Relaxed point defects in BaTe4Bi4 (P-3m1)

Each is one defect in a periodic cell, named by the atoms that it adds and removes. Nearby atoms may have rearranged, and its site needn't be the most stable one. Unless it was free, the lattice is the bulk crystal's, which may come from another functional.

One interstitial H atom (Ba3Bi12HTe12), relaxed in r2SCAN+rVV10 with the lattice free:
28
Lattice="-6.7541 -3.8995 0 13.5083 0 0 13.5083 7.7988 18.7235" pbc="T T T"
Ba -2.413 -3.8 0.025
Ba 6.918 -3.8 0.025
Ba 9.007 -0.182 0.025
H 9.007 -2.594 0.518
Te 2.252 -1.441 2.328
Te 6.628 -1.22 2.328
Te 11.385 -1.22 2.328
Bi 15.761 1.306 4.216
Bi 6.755 1.306 4.273
Bi 11.258 1.306 4.273
Te 4.456 0.033 5.942
Te 9.007 -0.05 5.942
Te 13.557 0.033 5.942
Bi 9.007 2.606 8.548
Bi 13.509 2.605 8.548
Bi 18.012 2.605 8.548
Bi 6.755 1.306 10.145
Bi 11.258 1.306 10.145
Bi 15.761 1.306 10.15
Te 15.761 3.879 12.75
Te 20.286 3.918 12.75
Te 11.235 3.918 12.75
Bi 9.007 2.605 14.436
Bi 13.509 2.606 14.436
Bi 18.013 2.606 14.436
Te 22.515 5.205 16.215
Te 13.509 5.205 16.492
Te 18.012 5.205 16.492
